Relaxed structures from a DFT study of interstitial H in amorphous In-Ga-Zn oxide (In:Ga:Zn = 2:1:2)

They can include metastable forms and reference structures, such as a clean host or a free molecule. Learned potentials proposed many of the starting structures, and made any amorphous part.

A periodic cell (Ga14HIn28O91Zn28, charge +1), relaxed in r2SCAN:
162
Lattice="12.618 0 0 0 12.618 0 0 0 12.618" pbc="T T T"
O 8.6 6.714 0.044
O 4.14 10.393 -0.001
Zn 5.782 4.316 0.142
In 1.642 9.365 0.071
Ga 6.855 7.223 0.327
O 4.354 3.167 0.719
O 11.379 5.902 0.748
In 10.689 7.941 0.713
O 7.61 3.737 0.791
In 9.492 4.899 0.821
O 9.462 9.749 0.779
O 12.238 0.036 0.865
O 2.96 7.908 0.872
O 5.608 6.014 1.1
Zn 5.27 1.605 1.227
O 12.354 9.315 1.153
O 6.49 8.708 1.336
O 1.388 5.131 1.415
O 7.145 11.556 1.355
Ga 8.257 0.454 1.549
In 10.964 11.162 1.464
O 1.84 1.951 1.647
Ga 7.866 9.854 1.702
Zn 2.792 3.672 1.761
In 4.277 9.339 1.821
Zn 12.43 1.601 2.042
O 2.225 10.499 1.989
O 6.974 1.549 2.246
O 11.352 3.148 2.325
Zn 12.31 4.85 2.323
Zn 2.444 6.581 2.335
O 4.436 0.446 2.526
O 9.706 12.604 2.497
In 2.286 12.61 2.592
Ga 7.571 3.31 2.708
O 10.28 7.653 2.737
O 8.887 4.852 2.819
Zn 5.953 11.876 2.996
In 0.744 9.441 3.126
O 3.443 4.912 3.154
Zn 5.352 5.617 3.164
O 4.056 7.696 3.297
O 8.472 9.742 3.42
O 5.195 10.166 3.498
O 11.517 10.503 3.512
O 0.488 0.477 3.564
O 1.182 7.44 3.606
Ga 9.732 6.206 3.696
O 6.22 3.913 3.803
Zn 10.48 3.342 4.015
O 11.355 5.378 4.043
Zn 8.945 0.544 4.23
O 8.643 2.508 4.171
Zn 4.512 1.365 4.253
O 6.363 6.826 4.322
In 10.256 9.003 4.332
Ga 5.459 8.49 4.401
O 7.282 12.055 4.539
O 3.126 12.503 4.672
Ga 2.905 4.346 4.821
Zn 2.943 7.484 4.961
O 1.316 10.28 4.965
Ga 7.842 10.361 5.017
In 12.055 12.028 4.953
O 1.109 4.457 5.155
In 0.112 6.45 5.229
O 9.238 7.106 5.247
O 3.309 2.618 5.269
O 10.178 0.203 5.645
In 7.153 3.203 5.629
O 5.745 1.582 5.727
O 6.801 9.059 5.664
In 3.294 10.702 5.703
Zn 2.133 1.031 5.814
Ga 7.49 6.775 5.777
O 11.61 8.292 5.831
O 4.165 8.778 5.811
O 3.636 5.692 5.869
O 10.8 3.321 5.965
O 9.395 10.037 6.025
Zn 6.37 12.451 6.248
O 8.12 4.981 6.333
O 0.338 1.138 6.416
O 1.599 7.429 6.393
In 0.17 3.402 6.678
Zn 9.95 1.813 6.811
In 0.66 9.309 6.794
O 11.974 11.098 6.94
O 4.998 11.223 6.853
In 10.071 5.129 7.014
Zn 5.147 5.654 7.038
O 12.15 5.503 7.135
In 4.423 2.48 7.22
Zn 5.545 9.232 7.183
O 6.45 7.04 7.272
Zn 9.646 11.588 7.307
O 8.123 2.181 7.388
O 5.928 3.929 7.417
Zn 2.565 6.103 7.507
In 10.283 8.73 7.581
O 2.231 10.415 7.592
O 7.669 12.001 7.629
O 3.037 0.912 7.657
Ga 12.437 0.03 7.836
O 2.9 3.726 8.123
O 10.686 0.59 8.252
O 10.146 6.821 8.368
Zn 4.413 12.245 8.364
O 12.279 8.465 8.618
Ga 7.492 0.973 8.719
O 5.577 1.198 8.743
O 0.093 2.808 8.651
In 7.715 4.016 8.698
Ga 12.239 6.528 8.717
O 9.851 4.002 8.778
O 4.257 6.268 8.818
O 9.477 10.092 8.903
O 6.066 9.193 9.028
In 1.901 1.936 9.139
O 1.467 6.289 9.056
Zn 7.595 10.578 9.144
H 10.789 0.95 9.201
O 0.851 12.587 9.348
In 6.146 7.065 9.4
In 2.164 10.715 9.593
O 7.732 5.826 9.767
In 3.586 4.576 9.951
O 7.447 2.452 10.092
O 4.08 11.44 10.067
O 8.151 12.492 10.1
In 11.405 3.425 10.242
O 11.725 5.646 10.308
Ga 2.214 7.304 10.371
O 3.069 8.886 10.396
In 9.643 6.21 10.471
Zn 12.092 8.871 10.544
O 3.204 2.521 10.641
O 11.059 1.312 10.654
In 5.331 2.141 10.655
O 5.474 4.231 10.818
In 5.117 9.626 10.913
Ga 9.64 0.241 11.12
O 0.688 10.375 11.07
O 10.393 8.192 11.193
Zn 9.3 9.864 11.2
O 7.271 10.238 11.202
O 2.799 5.838 11.424
In 12.589 12.414 11.443
O 0.538 3.458 11.545
O 9.754 4.125 11.531
O 0.762 7.638 11.549
O 5.665 7.551 11.462
O 10.587 11.368 11.588
O 1.995 0.301 11.845
Zn 8.312 2.821 11.772
Zn 6.952 12.025 11.847
Zn 3.736 12.197 11.934
O 5.45 0.619 12.073
In 0.524 5.499 12.088
Zn 1.899 2.205 12.273
O 8.586 0.982 12.455
Zn 4.141 6.677 12.535

A periodic cell (Ga14HIn28O91Zn28, charge +1), relaxed in HSE06:
162
Lattice="12.618 0 0 0 12.618 0 0 0 12.618" pbc="T T T"
O 8.576 6.719 0.017
In 1.612 9.352 0.084
Zn 5.776 4.31 0.159
Ga 6.838 7.227 0.304
O 11.361 5.903 0.746
In 10.705 7.947 0.711
O 12.177 0.032 0.832
O 4.364 3.163 0.762
O 7.614 3.74 0.795
In 9.454 4.941 0.798
O 9.487 9.766 0.779
O 2.948 7.919 0.857
O 5.594 6.025 1.08
Zn 5.28 1.591 1.239
O 12.358 9.31 1.173
O 6.506 8.713 1.304
O 7.166 11.558 1.34
O 1.384 5.134 1.415
Ga 8.279 0.449 1.538
In 10.973 11.155 1.504
O 1.856 1.922 1.661
Ga 7.876 9.852 1.685
Zn 2.79 3.664 1.784
In 4.273 9.337 1.798
Zn 12.449 1.567 2.042
O 2.223 10.504 1.986
O 7.007 1.549 2.236
Zn 12.298 4.833 2.319
Zn 2.432 6.585 2.339
O 11.403 3.117 2.383
O 9.704 12.587 2.508
O 4.45 0.449 2.56
In 2.313 12.599 2.629
Ga 7.59 3.307 2.711
O 10.273 7.652 2.718
O 8.918 4.841 2.802
Zn 5.97 11.866 2.983
In 0.761 9.447 3.139
O 3.427 4.91 3.184
Zn 5.345 5.601 3.162
O 4.032 7.717 3.281
O 8.487 9.75 3.398
O 5.228 10.146 3.443
O 0.489 0.412 3.549
O 11.529 10.484 3.526
O 1.173 7.448 3.615
Ga 9.741 6.205 3.685
O 6.246 3.914 3.804
Zn 10.487 3.344 4.035
O 11.36 5.393 4.051
Zn 8.934 0.541 4.232
O 8.647 2.509 4.184
Zn 4.515 1.377 4.281
O 6.332 6.831 4.315
In 10.252 8.991 4.317
Ga 5.443 8.498 4.381
O 7.279 12.041 4.544
O 3.124 12.504 4.697
Ga 2.901 4.364 4.86
Zn 2.93 7.51 4.952
O 1.333 10.26 4.972
Ga 7.848 10.346 4.993
In 12.038 12.029 4.951
O 1.112 4.465 5.204
In 0.108 6.451 5.24
O 9.212 7.138 5.197
O 3.325 2.638 5.295
O 10.178 0.201 5.642
In 7.168 3.211 5.635
O 6.79 9.065 5.638
O 5.761 1.593 5.745
Ga 7.483 6.777 5.747
In 3.27 10.714 5.746
Zn 2.148 1.056 5.837
O 11.597 8.29 5.828
O 4.157 8.806 5.791
O 3.635 5.716 5.888
O 10.797 3.324 5.993
O 9.394 10.029 6.002
Zn 6.372 12.446 6.249
O 8.143 4.994 6.275
O 0.347 1.164 6.423
O 1.582 7.453 6.385
In 0.153 3.415 6.701
Zn 9.947 1.801 6.816
In 0.636 9.315 6.787
O 11.995 11.118 6.915
O 4.988 11.23 6.861
In 10.052 5.112 7.042
Zn 5.161 5.641 7.039
O 12.12 5.513 7.135
In 4.449 2.477 7.237
Zn 5.553 9.241 7.162
O 6.462 7.037 7.254
Zn 9.64 11.574 7.303
O 8.129 2.192 7.411
O 5.96 3.926 7.417
Zn 2.603 6.215 7.522
In 10.265 8.709 7.556
O 2.204 10.4 7.608
O 7.666 12.015 7.637
O 3.049 0.917 7.665
Ga 12.45 0.038 7.827
O 10.703 0.589 8.249
O 2.953 3.691 8.159
O 10.121 6.821 8.359
Zn 4.415 12.252 8.377
O 12.254 8.461 8.607
Ga 7.488 0.979 8.729
O 0.123 2.839 8.671
In 7.706 4 8.736
Ga 12.237 6.529 8.71
O 5.576 1.204 8.761
O 9.836 4.015 8.806
O 4.277 6.259 8.814
O 9.471 10.082 8.851
O 1.464 6.317 9.046
O 6.058 9.187 9.018
In 1.916 1.936 9.136
Zn 7.602 10.577 9.143
H 10.804 0.949 9.191
O 0.857 12.585 9.34
In 6.155 7.075 9.375
In 2.159 10.7 9.599
O 7.726 5.83 9.753
In 3.593 4.575 9.955
O 7.432 2.451 10.115
O 4.064 11.422 10.062
O 8.149 12.502 10.104
In 11.411 3.426 10.257
O 11.72 5.649 10.297
In 9.642 6.201 10.45
Ga 2.19 7.304 10.388
O 3.061 8.874 10.387
Zn 12.078 8.869 10.532
O 11.063 1.316 10.64
In 5.313 2.136 10.667
O 3.189 2.514 10.657
O 5.455 4.209 10.832
In 5.109 9.618 10.898
Ga 9.653 0.236 11.101
O 0.697 10.359 11.075
O 10.385 8.182 11.201
Zn 9.295 9.86 11.217
O 7.268 10.24 11.181
O 2.793 5.834 11.408
O 5.661 7.554 11.435
In 12.58 12.395 11.431
O 9.756 4.136 11.536
O 10.597 11.355 11.511
O 0.512 3.467 11.575
O 0.744 7.628 11.561
O 1.972 0.284 11.846
Zn 8.329 2.812 11.786
Zn 6.953 12.027 11.845
Zn 3.722 12.183 11.926
O 5.439 0.618 12.071
In 0.506 5.494 12.102
Zn 1.881 2.188 12.278
O 8.622 0.974 12.452
Zn 4.132 6.694 12.511
O 4.169 10.388 12.607

A periodic cell (Ga14HIn28O91Zn28, charge -1), relaxed in r2SCAN:
162
Lattice="12.618 0 0 0 12.618 0 0 0 12.618" pbc="T T T"
O 8.578 6.806 0.008
O 4.175 10.224 0.02
Zn 5.863 4.266 0.107
O 2.068 12.033 0.12
In 1.79 9.618 0.165
Ga 6.83 7.236 0.303
O 4.391 3.191 0.742
In 9.365 4.935 0.742
In 10.684 8.031 0.699
O 9.466 9.891 0.714
O 7.624 3.663 0.795
O 11.295 5.955 0.763
O 12.056 0.035 0.923
O 2.94 7.877 0.861
O 5.62 5.992 1.061
Zn 5.268 1.591 1.212
O 12.36 9.404 1.178
O 1.322 5.139 1.397
O 6.515 8.689 1.359
O 7.06 11.536 1.44
Ga 8.163 0.464 1.546
O 1.731 2.009 1.473
Zn 2.77 3.671 1.687
Ga 7.858 9.894 1.674
In 10.874 11.201 1.657
In 4.318 9.227 1.86
Zn 12.388 1.599 2.065
O 2.33 10.294 2.207
O 6.889 1.535 2.337
Zn 12.242 4.853 2.296
Zn 2.397 6.562 2.288
In 2.22 12.519 2.278
O 11.336 3.142 2.369
O 4.342 0.425 2.462
O 9.596 0.024 2.564
Ga 7.523 3.319 2.683
O 10.297 7.709 2.727
O 8.838 4.918 2.766
Zn 5.865 11.861 2.991
O 3.385 4.874 3.134
Zn 5.309 5.625 3.137
In 0.694 9.388 3.159
O 4.094 7.58 3.295
O 8.474 9.74 3.399
O 0.541 0.423 3.496
O 5.176 10.12 3.549
Ga 9.709 6.236 3.638
O 1.177 7.392 3.624
O 11.484 10.506 3.597
O 6.192 3.948 3.798
Zn 10.451 3.341 4.043
O 11.309 5.391 4.041
Zn 4.407 1.317 4.215
O 8.607 2.563 4.158
Zn 8.878 0.598 4.279
O 6.387 6.81 4.3
Ga 5.465 8.443 4.421
In 10.221 8.994 4.373
O 7.232 12.052 4.529
O 3.109 12.46 4.649
Ga 2.851 4.315 4.801
Zn 2.922 7.427 4.93
O 1.262 10.266 4.975
Ga 7.798 10.365 4.981
In 12.084 12.065 4.976
O 1.056 4.429 5.147
In 0.087 6.424 5.237
O 9.217 7.097 5.221
O 3.229 2.589 5.269
O 10.187 0.278 5.638
In 7.107 3.198 5.61
In 3.28 10.654 5.618
O 5.676 1.579 5.678
O 6.797 9.051 5.671
Zn 2.088 0.94 5.798
Ga 7.474 6.751 5.777
O 11.585 8.269 5.841
O 4.14 8.72 5.79
O 3.579 5.65 5.871
O 10.789 3.309 5.981
O 9.349 10.057 6.017
Zn 6.261 12.436 6.195
O 8.083 4.981 6.326
O 0.289 1.065 6.44
O 1.574 7.431 6.378
In 0.157 3.38 6.691
In 0.634 9.311 6.785
O 11.939 11.062 6.936
O 4.942 11.185 6.851
Zn 9.978 1.837 6.967
In 10.045 5.166 6.967
Zn 5.116 5.589 7.011
O 12.133 5.504 7.149
In 4.369 2.444 7.203
O 6.372 7.023 7.231
Zn 5.503 9.22 7.164
Zn 9.568 11.655 7.198
O 8.086 2.169 7.334
O 5.897 3.88 7.396
Zn 2.588 6.235 7.539
O 2.275 10.328 7.538
O 7.585 11.989 7.54
O 3.004 0.862 7.627
In 10.269 8.785 7.588
Ga 12.329 12.598 7.908
O 2.848 3.617 8.186
O 10.085 6.86 8.318
O 10.566 0.425 8.355
Zn 4.363 12.211 8.368
Ga 7.411 0.99 8.645
O 0.036 2.727 8.633
O 12.252 8.503 8.618
O 5.509 1.18 8.733
In 7.7 4.01 8.71
O 9.826 3.963 8.655
Ga 12.222 6.579 8.698
O 4.222 6.174 8.787
O 9.381 10.065 8.906
O 6.037 9.179 9.001
In 1.846 1.835 9.135
O 1.446 6.336 9.069
Zn 7.524 10.603 9.07
O 0.893 12.471 9.306
In 6.066 7.048 9.365
In 2.185 10.619 9.526
O 7.688 5.859 9.704
O 8.196 12.519 9.937
In 3.471 4.512 9.983
O 7.409 2.44 10.064
O 4.022 11.468 10.115
Ga 9.997 0.232 10.189
In 11.365 3.545 10.169
O 11.644 5.766 10.268
O 3.165 8.832 10.253
Ga 2.199 7.33 10.418
In 9.574 6.331 10.457
Zn 12.109 8.921 10.569
In 5.318 2.124 10.675
O 3.114 2.363 10.715
O 5.381 4.208 10.798
O 10.528 1.797 10.897
In 5.163 9.639 10.905
O 0.774 10.321 11.048
Zn 9.361 10.017 11.075
O 7.263 10.318 11.143
O 10.795 11.448 11.055
H 0.659 1.352 11.214
O 10.387 8.279 11.194
O 0.509 3.731 11.415
O 9.643 4.321 11.426
O 2.797 5.847 11.424
O 5.664 7.55 11.437
Zn 8.745 2.518 11.574
O 0.771 7.705 11.582
In 0.103 12.295 11.621
Zn 7.162 12.163 11.727
O 5.449 0.583 12.059
In 0.433 5.656 12.105
Zn 3.836 12.116 12.051
Zn 1.639 2.342 12.186
O 8.437 0.82 12.445
Zn 4.14 6.663 12.527

A periodic cell (Ga14HIn28O91Zn28, charge -1), relaxed in HSE06:
162
Lattice="12.618 0 0 0 12.618 0 0 0 12.618" pbc="T T T"
O 4.184 10.205 0.007
Zn 5.851 4.264 0.131
O 2.068 12.009 0.133
In 1.786 9.628 0.183
Ga 6.82 7.237 0.279
In 9.337 4.959 0.737
In 10.709 8.037 0.701
O 9.487 9.891 0.721
O 4.394 3.187 0.778
O 7.618 3.682 0.822
O 11.282 5.959 0.761
O 2.929 7.888 0.849
O 12.045 0.01 0.93
O 5.605 6.008 1.042
Zn 5.264 1.579 1.223
O 12.379 9.393 1.192
O 6.53 8.691 1.328
O 1.319 5.149 1.392
O 7.078 11.534 1.429
Ga 8.167 0.464 1.537
O 1.737 1.994 1.468
Zn 2.764 3.668 1.702
Ga 7.866 9.889 1.666
In 10.871 11.193 1.682
In 4.321 9.215 1.843
Zn 12.408 1.575 2.076
O 2.337 10.294 2.213
O 6.9 1.532 2.334
Zn 12.235 4.844 2.291
Zn 2.383 6.572 2.291
In 2.232 12.51 2.276
O 11.382 3.121 2.417
O 4.339 0.419 2.487
O 9.593 0.018 2.555
Ga 7.528 3.314 2.692
O 10.298 7.717 2.716
O 8.892 4.896 2.771
Zn 5.878 11.851 2.977
Zn 5.295 5.622 3.137
O 3.367 4.872 3.158
In 0.71 9.394 3.168
O 4.078 7.588 3.284
O 8.494 9.753 3.386
O 0.565 0.386 3.5
O 5.22 10.095 3.49
Ga 9.728 6.243 3.631
O 1.172 7.403 3.637
O 11.497 10.496 3.602
O 6.212 3.958 3.807
Zn 10.433 3.36 4.044
O 11.325 5.411 4.046
Zn 4.402 1.313 4.242
O 8.602 2.553 4.168
Zn 8.871 0.585 4.268
O 6.363 6.819 4.293
Ga 5.452 8.452 4.407
In 10.223 8.991 4.365
O 7.227 12.038 4.536
O 3.118 12.456 4.691
Ga 2.849 4.329 4.83
Zn 2.915 7.445 4.93
O 1.265 10.252 4.987
Ga 7.804 10.352 4.965
In 12.09 12.061 4.973
O 1.062 4.439 5.197
In 0.085 6.428 5.248
O 9.197 7.124 5.182
O 3.244 2.606 5.288
O 10.192 0.257 5.62
In 7.117 3.203 5.614
O 5.687 1.586 5.694
Ga 7.471 6.749 5.748
O 6.785 9.058 5.652
In 3.249 10.668 5.674
Zn 2.097 0.969 5.811
O 11.571 8.268 5.843
O 4.13 8.752 5.77
O 3.583 5.667 5.883
O 10.774 3.314 5.995
O 9.346 10.041 6.01
Zn 6.262 12.429 6.199
O 8.1 4.989 6.274
O 0.291 1.083 6.442
O 1.561 7.441 6.379
In 0.124 3.391 6.698
In 0.611 9.307 6.784
Zn 9.969 1.805 6.928
O 11.957 11.076 6.916
O 4.932 11.191 6.868
In 10.022 5.156 6.997
Zn 5.127 5.586 7.015
O 12.098 5.516 7.146
Zn 5.51 9.232 7.147
In 4.391 2.446 7.213
O 6.389 7.019 7.215
Zn 9.575 11.634 7.201
O 8.094 2.177 7.345
O 5.922 3.882 7.397
Zn 2.604 6.278 7.545
O 7.587 11.998 7.545
O 3.014 0.88 7.635
In 10.25 8.761 7.576
O 2.241 10.314 7.56
Ga 12.345 12.598 7.9
O 2.902 3.607 8.214
O 10.584 0.422 8.338
O 10.049 6.861 8.316
Zn 4.359 12.225 8.38
Ga 7.416 0.994 8.647
O 0.065 2.769 8.64
O 12.227 8.493 8.61
O 5.513 1.183 8.743
In 7.688 4 8.739
O 9.802 3.991 8.688
Ga 12.221 6.575 8.694
O 4.245 6.178 8.784
O 9.389 10.063 8.879
O 6.034 9.174 8.991
In 1.855 1.847 9.128
O 1.442 6.352 9.057
Zn 7.534 10.606 9.069
In 6.081 7.061 9.342
O 0.908 12.48 9.294
In 2.178 10.613 9.539
O 7.678 5.857 9.699
O 8.214 12.531 9.93
In 3.5 4.52 9.982
O 7.391 2.435 10.068
O 4.01 11.451 10.111
Ga 10.015 0.237 10.165
In 11.363 3.551 10.173
O 3.152 8.825 10.248
O 11.631 5.764 10.253
Ga 2.185 7.327 10.422
In 9.567 6.316 10.451
Zn 12.109 8.903 10.564
In 5.3 2.11 10.677
O 3.097 2.356 10.72
O 5.373 4.174 10.816
O 10.518 1.808 10.867
In 5.159 9.63 10.889
O 10.808 11.458 11.032
Zn 9.377 10.021 11.067
O 0.778 10.312 11.058
O 7.256 10.332 11.118
H 0.627 1.326 11.21
O 10.384 8.273 11.206
O 0.47 3.732 11.443
O 9.642 4.326 11.441
O 2.802 5.844 11.402
O 5.665 7.556 11.41
Zn 8.752 2.517 11.558
O 0.756 7.679 11.577
In 0.102 12.276 11.643
Zn 7.167 12.174 11.719
Zn 3.837 12.09 12.046
O 5.437 0.585 12.058
In 0.414 5.65 12.113
Zn 1.618 2.339 12.181
O 8.431 0.833 12.444
Zn 4.133 6.686 12.503
O 8.558 6.795 12.601

A periodic cell (Ga14HIn28O91Zn28, charge +1), relaxed in r2SCAN:
162
Lattice="12.618 0 0 0 12.618 0 0 0 12.618" pbc="T T T"
O 8.579 6.754 0.014
Zn 5.696 4.303 0.093
In 1.678 9.386 0.119
Ga 6.831 7.222 0.308
O 4.263 3.119 0.652
In 10.679 7.94 0.724
O 7.534 3.75 0.788
In 9.398 4.969 0.842
O 11.35 5.885 0.797
O 9.457 9.75 0.771
O 2.972 7.891 0.884
O 5.602 5.998 1.086
O 12.491 12.503 1.109
Zn 5.294 1.615 1.197
O 12.36 9.287 1.172
O 6.493 8.72 1.301
In 10.963 11.146 1.444
O 7.167 11.566 1.351
Ga 8.29 0.457 1.501
O 1.37 5.147 1.5
O 1.831 1.95 1.7
Ga 7.864 9.866 1.707
Zn 2.773 3.669 1.8
In 4.31 9.327 1.824
O 2.239 10.469 2.032
Zn 12.47 1.58 2.147
O 7.009 1.551 2.228
Zn 12.276 4.82 2.37
Zn 2.47 6.586 2.358
O 9.747 0.011 2.457
O 4.447 0.432 2.468
O 11.392 3.095 2.459
In 2.266 12.582 2.52
Ga 7.577 3.311 2.721
O 8.804 4.9 2.813
O 10.271 7.632 2.756
Zn 5.982 11.891 2.98
O 3.483 4.915 3.142
In 0.734 9.418 3.141
Zn 5.387 5.612 3.167
O 4.077 7.7 3.299
O 8.468 9.741 3.431
O 5.281 10.15 3.468
O 11.499 10.473 3.506
O 1.188 7.433 3.632
Ga 9.702 6.192 3.723
O 0.604 0.585 3.829
O 6.227 3.901 3.825
O 11.302 5.35 4.107
Zn 8.975 0.561 4.202
Zn 4.497 1.327 4.215
O 8.678 2.536 4.192
Zn 10.564 3.289 4.165
O 6.36 6.817 4.353
Ga 5.476 8.499 4.414
In 10.229 8.98 4.353
O 7.315 12.067 4.538
O 3.144 12.476 4.617
Ga 2.9 4.361 4.796
Zn 2.944 7.508 4.943
O 1.274 10.306 4.981
Ga 7.849 10.37 5.038
In 12.036 11.925 4.952
O 1.101 4.484 5.106
O 3.248 2.598 5.19
In 0.095 6.442 5.244
O 9.213 7.107 5.264
Zn 1.897 1.057 5.459
O 10.237 0.223 5.592
In 7.159 3.178 5.646
O 5.732 1.566 5.683
O 6.823 9.047 5.687
Ga 7.485 6.769 5.817
O 11.6 8.278 5.849
O 4.151 8.811 5.793
In 3.269 10.754 5.758
O 3.604 5.7 5.865
O 10.927 3.284 6.102
O 9.409 10.069 6.054
Zn 6.373 12.453 6.237
O 8.127 4.962 6.429
O 1.589 7.461 6.376
O 0.489 1.261 6.739
In 0.372 3.479 6.788
In 0.654 9.304 6.814
O 5.032 11.195 6.848
Zn 10.03 1.754 6.885
O 11.978 11.062 6.945
Zn 5.138 5.591 6.988
In 4.336 2.409 7.132
In 10.118 5.054 7.092
O 12.207 5.49 7.2
Zn 5.535 9.223 7.182
O 6.392 7.006 7.275
O 8.168 2.202 7.385
O 5.845 3.854 7.397
Zn 9.654 11.65 7.363
Zn 2.595 6.286 7.515
O 3.124 0.78 7.607
In 10.288 8.745 7.603
O 2.241 10.369 7.617
O 7.664 11.992 7.627
Ga 12.339 12.574 7.916
O 2.562 3.591 7.993
O 10.658 0.564 8.337
O 10.179 6.82 8.371
Zn 4.5 12.21 8.385
Ga 7.534 0.995 8.707
O 5.624 1.182 8.72
H 11.852 2.074 8.675
In 7.703 4.034 8.688
O 12.296 8.473 8.659
O 12.537 2.765 8.83
O 4.203 6.166 8.768
Ga 12.236 6.537 8.776
O 9.841 4.075 8.925
In 1.902 1.724 9.012
O 6.056 9.155 9.027
O 9.474 10.069 8.957
O 1.476 6.274 9.084
Zn 7.583 10.562 9.111
In 6.066 7.024 9.399
O 0.84 12.521 9.394
In 2.191 10.69 9.612
O 7.688 5.838 9.771
In 3.388 4.529 9.878
O 8.287 12.553 10.048
O 7.42 2.494 10.098
O 4.101 11.432 10.085
O 3.116 8.856 10.333
O 11.725 5.677 10.387
In 9.617 6.211 10.446
Ga 2.208 7.315 10.401
O 3.157 2.482 10.495
In 11.392 3.482 10.545
In 5.304 2.171 10.585
Zn 12.105 8.913 10.588
O 5.327 4.258 10.77
In 5.148 9.643 10.923
Ga 9.81 0.334 10.985
O 11.27 1.418 11.052
O 7.27 10.321 11.147
O 0.739 10.393 11.129
O 10.406 8.21 11.205
Zn 9.34 9.92 11.175
O 2.782 5.832 11.427
O 5.64 7.553 11.454
O 0.638 3.562 11.629
O 9.683 4.144 11.608
O 0.78 7.674 11.583
O 10.652 11.43 11.642
In 0.061 12.443 11.596
Zn 7.076 12.146 11.749
Zn 8.257 2.798 11.807
O 2.078 0.347 11.918
Zn 3.81 12.205 11.947
O 5.497 0.66 12.025
In 0.552 5.578 12.183
Zn 1.994 2.265 12.276
O 8.615 0.946 12.39
Zn 4.131 6.661 12.524
O 4.078 10.361 12.612

A periodic cell (Ga14HIn28O91Zn28, charge +1), relaxed in HSE06:
162
Lattice="12.618 0 0 0 12.618 0 0 0 12.618" pbc="T T T"
Zn 5.711 4.305 0.124
In 1.661 9.382 0.114
Ga 6.82 7.234 0.293
O 4.3 3.126 0.707
In 10.705 7.95 0.722
O 7.555 3.757 0.8
In 9.384 4.999 0.826
O 11.343 5.893 0.786
O 9.485 9.762 0.773
O 2.958 7.906 0.878
O 5.591 6.019 1.071
O 12.417 12.514 1.057
Zn 5.301 1.595 1.213
O 12.376 9.283 1.182
O 6.51 8.727 1.288
O 7.186 11.564 1.343
Ga 8.306 0.452 1.489
O 1.376 5.146 1.484
In 10.967 11.14 1.475
O 1.861 1.912 1.706
Ga 7.881 9.864 1.696
Zn 2.782 3.66 1.812
In 4.302 9.323 1.808
O 2.236 10.489 2.027
Zn 12.502 1.548 2.156
O 7.038 1.553 2.213
Zn 12.275 4.811 2.354
Zn 2.456 6.588 2.365
O 4.468 0.439 2.52
O 11.442 3.074 2.488
O 9.739 12.612 2.464
In 2.314 12.575 2.595
Ga 7.589 3.307 2.723
O 10.27 7.641 2.739
O 8.868 4.869 2.811
Zn 5.998 11.872 2.973
In 0.758 9.421 3.145
O 3.462 4.908 3.174
Zn 5.371 5.604 3.169
O 4.054 7.711 3.29
O 8.494 9.757 3.416
O 5.283 10.134 3.43
O 11.523 10.463 3.516
O 1.181 7.437 3.641
Ga 9.723 6.199 3.711
O 0.628 0.538 3.829
O 6.25 3.908 3.825
Zn 10.527 3.307 4.135
O 11.323 5.37 4.102
Zn 8.958 0.553 4.2
O 8.663 2.528 4.199
Zn 4.511 1.347 4.256
O 6.34 6.824 4.343
In 10.238 8.977 4.343
Ga 5.461 8.502 4.396
O 7.305 12.052 4.545
O 3.166 12.469 4.66
Ga 2.9 4.361 4.834
In 12.024 11.935 4.946
Zn 2.938 7.51 4.956
O 1.309 10.268 4.981
Ga 7.862 10.36 5.021
O 3.269 2.61 5.23
O 1.107 4.483 5.164
O 9.197 7.131 5.223
In 0.094 6.446 5.254
O 10.231 0.216 5.582
Zn 1.957 1.047 5.552
O 5.75 1.587 5.717
In 7.169 3.196 5.654
O 6.814 9.058 5.657
Ga 7.481 6.774 5.788
O 11.593 8.278 5.847
O 4.153 8.817 5.782
In 3.262 10.736 5.779
O 3.612 5.701 5.886
O 9.414 10.058 6.042
O 10.857 3.293 6.091
Zn 6.365 12.447 6.237
O 8.136 4.981 6.378
O 1.577 7.45 6.386
O 0.456 1.283 6.71
In 0.258 3.454 6.737
In 0.648 9.298 6.804
Zn 10.002 1.735 6.882
O 12.014 11.082 6.916
O 5.015 11.201 6.857
Zn 5.146 5.605 7.016
In 10.08 5.057 7.112
In 4.368 2.432 7.169
O 12.165 5.478 7.192
Zn 5.548 9.229 7.164
O 6.412 7.021 7.263
O 8.155 2.214 7.405
O 5.883 3.873 7.412
Zn 9.648 11.634 7.366
Zn 2.588 6.249 7.523
O 3.102 0.82 7.598
In 10.28 8.73 7.586
O 2.222 10.36 7.625
O 7.657 12.005 7.628
Ga 12.344 12.588 7.903
O 2.7 3.604 8.077
O 10.658 0.549 8.319
O 10.158 6.822 8.366
Zn 4.468 12.228 8.379
O 12.272 8.466 8.641
Ga 7.514 0.998 8.708
O 5.602 1.194 8.739
H 11.898 2.085 8.693
In 7.689 4.02 8.726
O 12.565 2.79 8.816
O 4.227 6.184 8.79
Ga 12.226 6.529 8.761
O 9.821 4.076 8.93
O 9.464 10.054 8.923
In 1.925 1.761 9.04
O 6.047 9.162 9.02
O 1.459 6.292 9.072
Zn 7.583 10.569 9.113
In 6.086 7.051 9.382
O 0.85 12.548 9.37
In 2.177 10.686 9.611
O 7.689 5.848 9.754
In 3.455 4.529 9.906
O 8.266 12.557 10.044
O 7.409 2.483 10.117
O 4.077 11.426 10.072
O 3.098 8.856 10.336
O 11.709 5.675 10.371
In 9.614 6.214 10.438
Ga 2.201 7.309 10.39
O 3.157 2.479 10.548
In 11.383 3.488 10.545
In 5.297 2.152 10.614
Zn 12.104 8.894 10.572
O 5.352 4.224 10.798
In 5.133 9.645 10.907
Ga 9.802 0.329 10.954
O 11.254 1.422 11.004
O 7.26 10.318 11.137
O 0.737 10.382 11.119
O 10.402 8.202 11.213
Zn 9.344 9.918 11.164
O 2.786 5.832 11.41
O 5.641 7.568 11.436
O 0.599 3.562 11.648
O 9.685 4.154 11.61
O 0.777 7.659 11.579
O 10.648 11.424 11.568
In 0.031 12.43 11.57
Zn 8.274 2.794 11.818
Zn 7.073 12.139 11.759
O 2.037 0.33 11.887
Zn 3.776 12.194 11.934
O 5.478 0.643 12.036
In 0.547 5.573 12.179
Zn 1.952 2.236 12.284
O 8.63 0.936 12.381
Zn 4.125 6.689 12.505
O 8.56 6.753 12.613
O 4.086 10.354 12.602
